Relaxed structures from a DFT study of W on S's site beside a vacancy of S across the layer in free-standing monolayer 2H-WS2

They can include metastable forms and reference structures, such as a clean host or a free molecule. Learned potentials proposed many of the starting structures, and made any amorphous part.

A slab (S70W37, charge +2), relaxed in rev-vdW-DF2:
107
Lattice="19.0394 0 0 -9.5197 16.4886 0 0 0 19" pbc="T T F"
S 3.137 1.801 7.892
S 6.343 1.828 7.88
S 9.524 1.827 7.876
S 12.706 1.828 7.88
S 15.912 1.801 7.892
S -1.537 4.556 7.892
S 1.547 4.556 7.892
S 4.754 4.572 7.875
S 7.936 4.574 7.864
S 11.113 4.574 7.864
S 14.294 4.572 7.875
S -3.163 7.319 7.88
S 0.005 7.323 7.903
S 3.172 7.32 7.879
S 6.347 7.326 7.864
S 9.524 7.326 7.858
S 12.701 7.326 7.864
S -4.753 10.075 7.876
S -1.581 10.072 7.888
S 1.59 10.072 7.888
S 4.762 10.075 7.876
S 7.936 10.077 7.864
S 11.113 10.077 7.864
S -6.344 12.829 7.88
S -3.169 12.823 7.888
S 0.005 12.822 7.891
S 3.179 12.824 7.888
S 6.354 12.829 7.879
S 9.524 12.833 7.875
S -7.924 15.619 7.891
S -4.757 15.571 7.903
S -1.584 15.57 7.888
S 1.593 15.57 7.888
S 4.767 15.571 7.903
S 7.934 15.619 7.891
W 7.936 2.748 9.449
W 11.113 2.748 9.449
W 6.352 5.494 9.441
W 9.524 5.495 9.437
W 12.697 5.494 9.442
W -4.757 8.239 9.449
W 4.766 8.239 9.449
W 7.939 8.241 9.437
W 11.109 8.241 9.437
W -6.345 10.989 9.449
W 6.354 10.99 9.449
W 9.524 10.989 9.441
W 3.173 0 9.48
W 6.353 0.003 9.466
W 9.525 0.001 9.461
W 12.696 0.003 9.466
W 15.876 0 9.48
W -1.581 2.745 9.499
W 1.591 2.745 9.498
W 4.756 2.744 9.455
W 14.292 2.744 9.455
W -3.163 5.487 9.455
W 0.005 5.487 9.48
W 3.173 5.487 9.455
W -1.588 8.24 9.466
W 1.597 8.24 9.466
W -3.171 10.988 9.46
W 0.005 10.988 9.466
W 3.181 10.988 9.46
W -7.931 13.745 9.455
W -4.759 13.733 9.466
W -1.583 13.739 9.466
W 1.593 13.739 9.466
W 4.769 13.733 9.466
W 7.941 13.745 9.454
W -9.515 16.486 9.498
S 6.352 1.841 11.034
S 9.524 1.839 11.028
S 12.697 1.841 11.034
S 4.774 4.583 11.023
S 7.94 4.584 11.019
S 11.108 4.584 11.019
S 14.275 4.583 11.023
S -3.179 7.321 11.034
S 0.005 7.336 11.042
S 3.188 7.321 11.034
S 6.358 7.325 11.019
S 9.524 7.326 11.014
S 12.69 7.325 11.019
S -4.763 10.069 11.028
S -1.587 10.074 11.041
S 1.596 10.074 11.041
S 4.773 10.069 11.028
S 7.942 10.068 11.019
S 11.107 10.068 11.019
S -6.351 12.815 11.034
S -3.17 12.817 11.041
S 0.005 12.822 11.041
S 3.18 12.817 11.041
S 6.36 12.815 11.034
S 9.525 12.811 11.023
S -4.746 15.564 11.042
S -1.579 15.574 11.041
S 1.589 15.574 11.041
S 4.755 15.565 11.042
W 0.005 1.828 11.142
S 3.173 1.834 11.069
S 15.876 1.834 11.069
S -1.584 4.571 11.069
S 1.594 4.571 11.069
S -7.935 15.571 11.069
S 7.945 15.571 11.069

A slab (S160W82, charge +2), relaxed in r2SCAN+rVV10:
242
Lattice="28.5298 0 0 -14.2649 24.7075 0 0 0 19" pbc="T T F"
S 3.142 1.815 7.898
S 1.54 4.645 7.855
S 4.767 4.577 7.909
S 7.934 4.572 7.936
S 3.173 7.348 7.909
S 6.351 7.329 7.916
S 9.523 7.318 7.932
S 12.695 7.315 7.946
S 1.578 10.078 7.935
S 4.757 10.08 7.921
S 7.933 10.069 7.922
S 11.107 10.061 7.932
S 14.28 10.057 7.945
S 3.162 12.82 7.935
S 6.339 12.816 7.925
S 9.515 12.809 7.924
S 12.69 12.803 7.932
S 15.863 12.801 7.946
S 11.096 15.548 7.922
S 14.273 15.546 7.932
S 1.572 15.564 7.949
S 4.746 15.562 7.935
S 7.92 15.555 7.925
S 3.157 18.309 7.949
S 6.328 18.304 7.934
S 9.499 18.293 7.92
S 12.678 18.289 7.917
S 15.857 18.296 7.936
S 7.911 21.048 7.935
S 11.073 21.031 7.909
S 14.269 21.037 7.91
S -12.682 23.825 7.899
S 12.598 23.797 7.856
S 6.32 1.843 7.953
S 9.502 1.833 7.961
S 12.68 1.832 7.965
S 15.859 1.833 7.969
S 19.041 1.834 7.973
S 22.235 1.836 7.978
S 25.486 1.831 8.004
S -1.523 4.466 8.004
S 11.104 4.572 7.95
S 14.278 4.572 7.961
S 17.454 4.571 7.97
S 20.634 4.567 7.978
S 23.817 4.551 7.99
S -3.152 7.279 7.978
S -0.014 7.329 7.953
S 15.868 7.313 7.959
S 19.04 7.309 7.97
S 22.212 7.3 7.978
S -4.748 10.046 7.973
S -1.592 10.062 7.961
S 17.451 10.055 7.959
S 20.618 10.051 7.97
S -6.338 12.802 7.969
S -3.177 12.808 7.966
S -0.011 12.815 7.952
S 19.029 12.802 7.961
S -7.927 15.555 7.965
S -4.764 15.559 7.969
S -1.598 15.562 7.962
S 17.442 15.55 7.95
S -9.517 18.307 7.961
S -6.354 18.31 7.971
S -3.186 18.31 7.97
S -0.015 18.31 7.962
S -11.116 21.058 7.953
S -7.947 21.06 7.972
S -4.775 21.059 7.974
S -1.6 21.057 7.97
S 1.574 21.056 7.962
S 4.746 21.054 7.952
S -9.532 23.805 7.971
S -6.362 23.805 7.972
S -3.184 23.8 7.971
S -0.006 23.799 7.969
S 3.169 23.8 7.966
S 6.34 23.801 7.961
S 9.495 23.8 7.952
W 1.603 2.834 9.397
W 14.197 24.65 9.399
W 3.124 0.026 9.509
W 6.311 0.022 9.528
W 9.492 0.012 9.531
W 12.672 0.007 9.531
W 15.849 0.004 9.53
W 19.025 0.001 9.53
W 22.195 -0.001 9.527
W 14.268 2.747 9.528
W 17.448 2.744 9.533
W 20.634 2.739 9.539
W 23.835 2.726 9.549
W 4.716 2.766 9.489
W 7.91 2.756 9.515
W 11.09 2.751 9.522
W -3.123 5.448 9.549
W 0.009 5.484 9.507
W 3.18 5.506 9.453
W 6.343 5.5 9.483
W 9.513 5.495 9.502
W 12.686 5.491 9.515
W 15.862 5.487 9.526
W 19.039 5.483 9.536
W 22.22 5.473 9.545
W -4.735 8.213 9.539
W -1.582 8.231 9.527
W 1.593 8.244 9.492
W 4.762 8.246 9.478
W 7.932 8.24 9.485
W 11.103 8.235 9.499
W 14.275 8.232 9.513
W 17.448 8.228 9.526
W 20.622 8.223 9.536
W -6.333 10.97 9.533
W -3.168 10.976 9.53
W 0 10.982 9.513
W 3.173 10.986 9.492
W 6.345 10.985 9.485
W 9.517 10.98 9.488
W 12.688 10.977 9.499
W 15.858 10.974 9.513
W 19.028 10.972 9.526
W -7.925 13.722 9.528
W -4.759 13.725 9.531
W -1.59 13.728 9.523
W 1.582 13.729 9.507
W 4.755 13.729 9.494
W 7.927 13.725 9.487
W 11.099 13.721 9.488
W 14.269 13.72 9.499
W 17.438 13.721 9.515
W -6.35 16.475 9.531
W -3.18 16.476 9.53
W -0.008 16.476 9.52
W 3.165 16.474 9.506
W 6.338 16.471 9.493
W 9.51 16.465 9.485
W 12.68 16.463 9.485
W 15.848 16.467 9.502
W 19.013 16.473 9.522
W -7.944 19.226 9.531
W -4.771 19.226 9.535
W -1.597 19.224 9.53
W 1.577 19.222 9.52
W 4.751 19.218 9.507
W 7.922 19.212 9.492
W 11.09 19.206 9.478
W 14.258 19.209 9.483
W 17.418 19.225 9.515
W 12.671 21.946 9.454
W -9.543 21.977 9.528
W -6.364 21.976 9.536
W -3.186 21.972 9.535
W -0.009 21.969 9.53
W 3.166 21.966 9.523
W 6.339 21.962 9.513
W 9.507 21.951 9.492
W 15.813 21.986 9.49
W 11.105 24.703 9.507
W -1.424 2.652 9.636
S 1.607 4.576 11.029
S 4.749 4.601 11.036
S 3.185 7.322 11.038
S 6.343 7.331 11.044
S 4.763 10.069 11.048
S 7.929 10.069 11.049
S 11.094 15.552 11.049
S 9.511 18.293 11.047
S 12.673 18.294 11.044
S 11.101 21.033 11.038
S 14.239 21.04 11.036
S 12.69 23.773 11.029
W 0.438 1.579 11.145
S 9.494 1.847 11.085
S 12.675 1.839 11.089
S 15.854 1.833 11.093
S 19.036 1.828 11.096
S 22.224 1.819 11.101
S 25.444 1.794 11.128
S 3.056 1.851 11.105
S 6.298 1.863 11.073
S -1.511 4.521 11.128
S 7.917 4.594 11.063
S 11.092 4.586 11.076
S 14.268 4.58 11.086
S 17.445 4.574 11.095
S 20.626 4.566 11.103
S 23.812 4.554 11.109
S -3.143 7.296 11.101
S 0.022 7.327 11.067
S 9.511 7.329 11.059
S 12.682 7.325 11.072
S 15.856 7.32 11.085
S 19.031 7.314 11.096
S 22.208 7.307 11.103
S -4.745 10.053 11.096
S -1.575 10.067 11.087
S 1.597 10.068 11.062
S 11.097 10.068 11.058
S 14.267 10.065 11.071
S 17.438 10.062 11.085
S 20.612 10.058 11.095
S -6.341 12.806 11.093
S -3.169 12.81 11.09
S 0.004 12.812 11.077
S 3.176 12.812 11.06
S 6.344 12.811 11.051
S 9.513 12.81 11.051
S 12.68 12.809 11.058
S 15.848 12.807 11.072
S 19.018 12.807 11.086
S -7.935 15.556 11.09
S -4.763 15.558 11.093
S -1.588 15.559 11.086
S 1.586 15.557 11.074
S 4.757 15.555 11.06
S 7.927 15.553 11.051
S 14.258 15.552 11.059
S 17.424 15.554 11.076
S -9.532 18.307 11.085
S -6.357 18.308 11.094
S -3.181 18.307 11.093
S -0.005 18.305 11.085
S 3.17 18.301 11.073
S 6.342 18.297 11.06
S 15.83 18.299 11.063
S 1.581 21.049 11.086
S 4.756 21.043 11.076
S 7.929 21.035 11.062
S -11.144 21.067 11.074
S -7.955 21.06 11.093
S -4.775 21.058 11.097
S -1.596 21.054 11.093
S -9.55 23.815 11.079
S -6.366 23.812 11.093
S -3.184 23.804 11.094
S -0.005 23.798 11.093
S 3.171 23.792 11.09
S 6.344 23.784 11.087
S 9.515 23.77 11.067
S -12.755 23.881 11.105

A slab (S70W37, charge +1, net moment 1 μB), relaxed in rev-vdW-DF2:
107
Lattice="19.0394 0 0 -9.5197 16.4886 0 0 0 19" pbc="T T F"
S 1.547 4.666 7.838
S 7.838 15.564 7.838
S 3.131 1.83 7.925
S 6.331 1.842 7.949
S 4.773 4.578 7.901
S 7.957 4.569 7.924
S 11.146 4.565 7.946
S -0.017 7.342 7.939
S 6.361 7.327 7.896
S 9.549 7.312 7.918
S 12.726 7.302 7.946
S 3.172 7.36 7.891
S 1.564 10.094 7.92
S 4.749 10.083 7.896
S 7.942 10.065 7.896
S 11.128 10.061 7.924
S -6.363 12.833 7.949
S -0.028 12.841 7.947
S 3.147 12.835 7.92
S 6.318 12.809 7.891
S 9.528 12.814 7.902
S -7.952 15.611 7.925
S 4.739 15.58 7.94
S 9.532 1.834 7.953
S 12.741 1.833 7.963
S 16.008 1.819 8.01
S -1.504 4.463 8.01
S 14.338 4.546 7.975
S -3.15 7.286 7.963
S -4.756 10.065 7.953
S -1.605 10.082 7.95
S -3.201 12.839 7.962
S -4.794 15.592 7.976
S -1.613 15.589 7.962
S 1.572 15.585 7.951
W 1.601 2.884 9.445
W 9.408 16.408 9.445
W 3.124 0.029 9.537
W 6.318 0.022 9.538
W 9.508 0.008 9.531
W 11.132 2.742 9.529
W 14.342 2.72 9.549
W 4.735 2.773 9.505
W 7.933 2.754 9.518
W -3.117 5.456 9.549
W 0.031 5.51 9.52
W 3.185 5.527 9.455
W 6.359 5.502 9.48
W 9.541 5.489 9.504
W 12.728 5.476 9.53
W -4.742 8.225 9.528
W -1.586 8.248 9.528
W 7.946 8.237 9.477
W 11.123 8.23 9.504
W 1.59 8.261 9.491
W 4.768 8.252 9.469
W -3.186 10.998 9.53
W -0.012 11.002 9.515
W 3.166 10.997 9.487
W 6.343 10.982 9.469
W 9.521 10.979 9.48
W 12.687 10.99 9.518
W 1.572 13.746 9.515
W 4.747 13.729 9.491
W 7.912 13.715 9.455
W -4.793 13.754 9.538
W -1.61 13.754 9.533
W 11.072 13.751 9.505
W 3.17 16.486 9.528
W 6.35 16.454 9.52
W -1.422 2.652 9.663
S 3.191 7.344 11.049
S 6.354 7.336 11.049
S 7.93 10.066 11.049
S 6.341 12.801 11.049
S 9.523 1.843 11.099
S 12.72 1.824 11.109
S 15.944 1.784 11.149
S 3.086 1.874 11.125
S 6.321 1.866 11.096
S -1.505 4.537 11.149
S 1.626 4.626 11.069
S 4.763 4.618 11.052
S 7.937 4.595 11.075
S 11.123 4.577 11.096
S 14.319 4.558 11.113
S -3.152 7.309 11.109
S 9.525 7.326 11.069
S 12.704 7.316 11.096
S 0.02 7.354 11.088
S -4.768 10.069 11.099
S -1.59 10.086 11.1
S 1.591 10.085 11.074
S 4.763 10.074 11.05
S 11.096 10.066 11.075
S -6.389 12.83 11.096
S -3.197 12.834 11.108
S -0.011 12.831 11.096
S 3.168 12.816 11.074
S 9.489 12.803 11.052
S 4.748 15.542 11.089
S 7.913 15.515 11.069
S -8.013 15.628 11.125
S -4.797 15.594 11.109
S -1.607 15.589 11.108
S 1.577 15.571 11.1
W 0.435 1.581 11.162

A slab (S160W82, charge +1, net moment 1 μB), relaxed in r2SCAN+rVV10:
242
Lattice="28.5298 0 0 -14.2649 24.7075 0 0 0 19" pbc="T T F"
S 3.121 1.83 7.945
S 4.765 4.58 7.923
S 7.933 4.572 7.943
S 1.551 4.67 7.852
S 6.352 7.331 7.918
S 9.525 7.317 7.932
S 12.699 7.312 7.946
S 3.177 7.362 7.911
S 1.578 10.086 7.936
S 4.758 10.087 7.918
S 7.935 10.071 7.92
S 11.11 10.06 7.93
S 14.285 10.054 7.944
S 3.16 12.826 7.932
S 6.338 12.82 7.92
S 9.515 12.808 7.92
S 12.693 12.801 7.93
S 15.867 12.799 7.946
S 11.096 15.546 7.919
S 14.275 15.545 7.932
S 1.568 15.568 7.947
S 4.741 15.564 7.931
S 7.917 15.554 7.92
S 3.151 18.311 7.947
S 6.322 18.303 7.931
S 9.493 18.288 7.918
S 12.677 18.286 7.918
S 15.857 18.297 7.943
S 7.904 21.044 7.935
S 11.063 21.021 7.911
S 14.266 21.036 7.922
S -12.704 23.835 7.945
S 12.581 23.775 7.851
S 6.31 1.844 7.972
S 9.496 1.833 7.971
S 12.679 1.832 7.97
S 15.861 1.832 7.972
S 19.048 1.832 7.978
S 22.247 1.83 7.988
S 25.508 1.815 8.027
S -1.498 4.455 8.027
S 23.837 4.54 8.003
S 11.105 4.571 7.954
S 14.282 4.57 7.963
S 17.462 4.568 7.973
S 20.647 4.561 7.986
S -3.141 7.271 7.988
S -0.009 7.336 7.957
S 15.874 7.309 7.961
S 19.05 7.304 7.975
S 22.223 7.291 7.986
S -4.743 10.041 7.978
S 20.625 10.046 7.974
S -1.591 10.064 7.965
S 17.457 10.051 7.961
S -6.336 12.801 7.972
S -3.178 12.81 7.968
S -0.013 12.821 7.952
S 19.033 12.8 7.963
S -7.927 15.557 7.97
S -4.767 15.561 7.973
S -1.602 15.565 7.964
S 17.444 15.551 7.954
S -9.519 18.312 7.971
S -6.359 18.315 7.98
S -3.192 18.314 7.975
S -0.021 18.314 7.962
S -11.122 21.066 7.972
S -7.957 21.068 7.989
S -4.783 21.063 7.985
S -1.607 21.06 7.975
S 1.569 21.058 7.963
S 4.74 21.054 7.952
S -9.549 23.815 7.999
S -6.374 23.81 7.989
S -3.191 23.802 7.98
S -0.01 23.8 7.973
S 3.168 23.8 7.968
S 6.339 23.799 7.965
S 9.492 23.793 7.957
W 1.597 2.894 9.447
W 14.142 24.622 9.447
W 3.118 0.03 9.547
W 9.488 0.014 9.542
W 12.669 0.007 9.537
W 15.848 0.003 9.533
W 19.025 -0.002 9.533
W 14.27 2.746 9.531
W 17.453 2.741 9.536
W 20.643 2.733 9.546
W 4.719 2.778 9.515
W 7.908 2.758 9.526
W 11.09 2.751 9.527
W 0.036 5.504 9.523
W 3.183 5.53 9.462
W 6.345 5.507 9.489
W 9.515 5.496 9.506
W 12.689 5.49 9.517
W 15.867 5.485 9.528
W 19.048 5.478 9.54
W -4.726 8.209 9.546
W -1.574 8.236 9.534
W 7.935 8.243 9.485
W 11.106 8.235 9.498
W 14.28 8.229 9.513
W 17.455 8.224 9.528
W 20.63 8.218 9.54
W 1.596 8.257 9.496
W 4.767 8.257 9.478
W -6.328 10.968 9.537
W -3.166 10.978 9.533
W 0.001 10.99 9.514
W 3.173 10.995 9.491
W 6.347 10.99 9.481
W 9.519 10.981 9.485
W 12.691 10.975 9.497
W 15.863 10.972 9.513
W 19.034 10.969 9.528
W -7.923 13.721 9.531
W -4.758 13.726 9.533
W -1.591 13.732 9.524
W 1.58 13.735 9.506
W 4.754 13.733 9.49
W 7.927 13.725 9.482
W 11.099 13.719 9.485
W 14.271 13.717 9.498
W 17.44 13.719 9.517
W -6.351 16.477 9.537
W -3.183 16.479 9.533
W -0.011 16.479 9.52
W 3.162 16.477 9.504
W 6.334 16.47 9.49
W 9.506 16.461 9.481
W 12.678 16.459 9.484
W 15.848 16.465 9.505
W 19.012 16.473 9.527
W -7.948 19.229 9.542
W -4.775 19.229 9.542
W -1.601 19.226 9.533
W 1.573 19.223 9.52
W 4.745 19.217 9.506
W 7.915 19.207 9.49
W 11.082 19.196 9.478
W 14.253 19.204 9.488
W 17.415 19.225 9.526
W 9.497 21.942 9.496
W 12.652 21.931 9.462
W -6.369 21.979 9.55
W -3.19 21.974 9.542
W -0.013 21.969 9.533
W 3.162 21.965 9.524
W 6.333 21.957 9.514
W 15.804 21.977 9.515
W 7.93 24.699 9.534
W 11.101 24.669 9.522
W 6.303 0.026 9.55
W 23.849 2.714 9.561
W -3.106 5.442 9.561
W 22.233 5.465 9.553
W -9.551 21.982 9.55
W -1.406 2.642 9.658
S 4.753 4.621 11.048
S 3.192 7.346 11.044
S 6.347 7.341 11.045
S 4.766 10.08 11.046
S 7.931 10.073 11.046
S 6.344 12.815 11.047
S 9.512 12.81 11.046
S 11.092 15.548 11.046
S 7.924 15.551 11.047
S 9.503 18.285 11.046
S 12.666 18.286 11.045
S 11.084 21.015 11.043
S 14.225 21.026 11.048
W 0.47 1.558 11.149
S 12.676 1.84 11.094
S 15.856 1.832 11.095
S 19.04 1.824 11.099
S 22.232 1.811 11.108
S 25.458 1.776 11.141
S 3.069 1.871 11.125
S 6.301 1.871 11.093
S 9.495 1.851 11.094
S -1.489 4.518 11.141
S 23.828 4.545 11.117
S 1.626 4.627 11.061
S 7.919 4.6 11.069
S 11.095 4.588 11.079
S 14.272 4.579 11.088
S 17.451 4.571 11.097
S 20.635 4.561 11.108
S -3.133 7.294 11.109
S 0.029 7.345 11.08
S 9.513 7.332 11.058
S 12.685 7.325 11.072
S 15.86 7.318 11.085
S 19.038 7.31 11.098
S 22.218 7.302 11.108
S -4.74 10.052 11.099
S -1.572 10.073 11.09
S 1.6 10.081 11.064
S 11.099 10.068 11.055
S 14.27 10.063 11.07
S 17.443 10.059 11.085
S 20.617 10.054 11.097
S -6.338 12.805 11.095
S -3.168 12.813 11.093
S 0.005 12.819 11.077
S 3.175 12.819 11.058
S 12.68 12.807 11.055
S 15.849 12.805 11.072
S 19.02 12.804 11.088
S 14.257 15.548 11.058
S -7.936 15.555 11.094
S -4.763 15.559 11.096
S -1.59 15.562 11.088
S 1.583 15.561 11.072
S 4.755 15.557 11.057
S 17.424 15.551 11.079
S -9.535 18.305 11.094
S -6.359 18.308 11.102
S -3.183 18.309 11.098
S -0.008 18.306 11.087
S 3.165 18.301 11.072
S 6.336 18.293 11.058
S 15.826 18.294 11.069
S 1.578 21.049 11.088
S 4.75 21.039 11.077
S 7.919 21.026 11.064
S -11.15 21.061 11.093
S -7.959 21.06 11.108
S -4.777 21.06 11.106
S -1.598 21.055 11.098
S 12.656 23.731 11.061
S -9.553 23.817 11.108
S -6.368 23.815 11.108
S -3.185 23.806 11.102
S -0.006 23.798 11.096
S 3.169 23.79 11.092
S 6.34 23.777 11.09
S 9.503 23.755 11.08
S -12.766 23.86 11.125

A slab (S70W37), relaxed in rev-vdW-DF2:
107
Lattice="19.0394 0 0 -9.5197 16.4886 0 0 0 19" pbc="T T F"
S 1.557 4.692 7.837
S 7.812 15.539 7.832
S 4.775 4.582 7.922
S 7.963 4.568 7.942
S 6.364 7.328 7.908
S 9.557 7.309 7.933
S 3.172 7.373 7.902
S 1.557 10.101 7.932
S 4.742 10.085 7.904
S 7.943 10.063 7.908
S 11.132 10.06 7.942
S 3.134 12.835 7.931
S 6.304 12.801 7.901
S 9.526 12.814 7.922
S 3.118 1.845 7.978
S 6.326 1.845 7.975
S 9.534 1.834 7.972
S 12.752 1.828 7.982
S 16.033 1.8 8.041
S -1.476 4.446 8.044
S 14.36 4.534 7.997
S 11.158 4.56 7.965
S -3.141 7.278 7.984
S 12.737 7.295 7.965
S -0.015 7.35 7.952
S -4.756 10.064 7.974
S -1.61 10.086 7.969
S -6.37 12.841 7.976
S -3.212 12.846 7.987
S -0.04 12.845 7.964
S -7.975 15.626 7.981
S -4.808 15.602 8.008
S -1.624 15.594 7.986
S 1.565 15.586 7.968
S 4.728 15.572 7.95
W 9.504 0.009 9.55
W 11.14 2.738 9.546
W 4.739 2.786 9.535
W 7.936 2.755 9.537
W 1.6 2.946 9.493
W 0.06 5.532 9.542
W 3.187 5.549 9.47
W 6.364 5.507 9.494
W 9.549 5.486 9.519
W 12.742 5.468 9.548
W -4.734 8.221 9.547
W 7.95 8.236 9.487
W 11.13 8.226 9.519
W -1.582 8.251 9.546
W 1.589 8.273 9.504
W 4.769 8.259 9.478
W -0.017 11.008 9.531
W 3.159 10.999 9.497
W 6.337 10.977 9.478
W 9.519 10.975 9.494
W 12.687 10.991 9.538
W 1.563 13.746 9.53
W 4.733 13.722 9.503
W 7.891 13.702 9.468
W 11.061 13.748 9.534
W 6.339 16.415 9.54
W 9.338 16.383 9.49
W 3.166 16.48 9.545
W 3.128 0.034 9.584
W 6.312 0.025 9.566
W 14.359 2.705 9.568
W -3.096 5.447 9.57
W -3.189 11.001 9.551
W -4.8 13.761 9.567
W -1.617 13.757 9.554
W -1.393 2.631 9.694
W 0.504 1.534 11.147
S 9.527 1.844 11.116
S 12.729 1.817 11.126
S 6.326 1.874 11.121
S 14.338 4.546 11.129
S 4.768 4.636 11.07
S 7.943 4.599 11.09
S 11.133 4.574 11.11
S 1.644 4.674 11.108
S -3.143 7.303 11.127
S 6.356 7.342 11.059
S 9.529 7.324 11.081
S 12.711 7.309 11.111
S 0.026 7.369 11.111
S 3.195 7.363 11.063
S -4.768 10.066 11.117
S -1.592 10.089 11.117
S 1.588 10.092 11.088
S 4.758 10.076 11.06
S 7.927 10.064 11.059
S 11.095 10.062 11.09
S -6.397 12.828 11.121
S -3.202 12.835 11.13
S -0.017 12.833 11.113
S 3.158 12.813 11.088
S 6.324 12.787 11.062
S 9.474 12.794 11.069
S 4.732 15.527 11.111
S 7.873 15.475 11.107
S -8.026 15.62 11.148
S -4.795 15.595 11.146
S -1.609 15.591 11.13
S 1.571 15.569 11.117
S 15.962 1.762 11.166
S 3.101 1.895 11.151
S -1.477 4.527 11.168
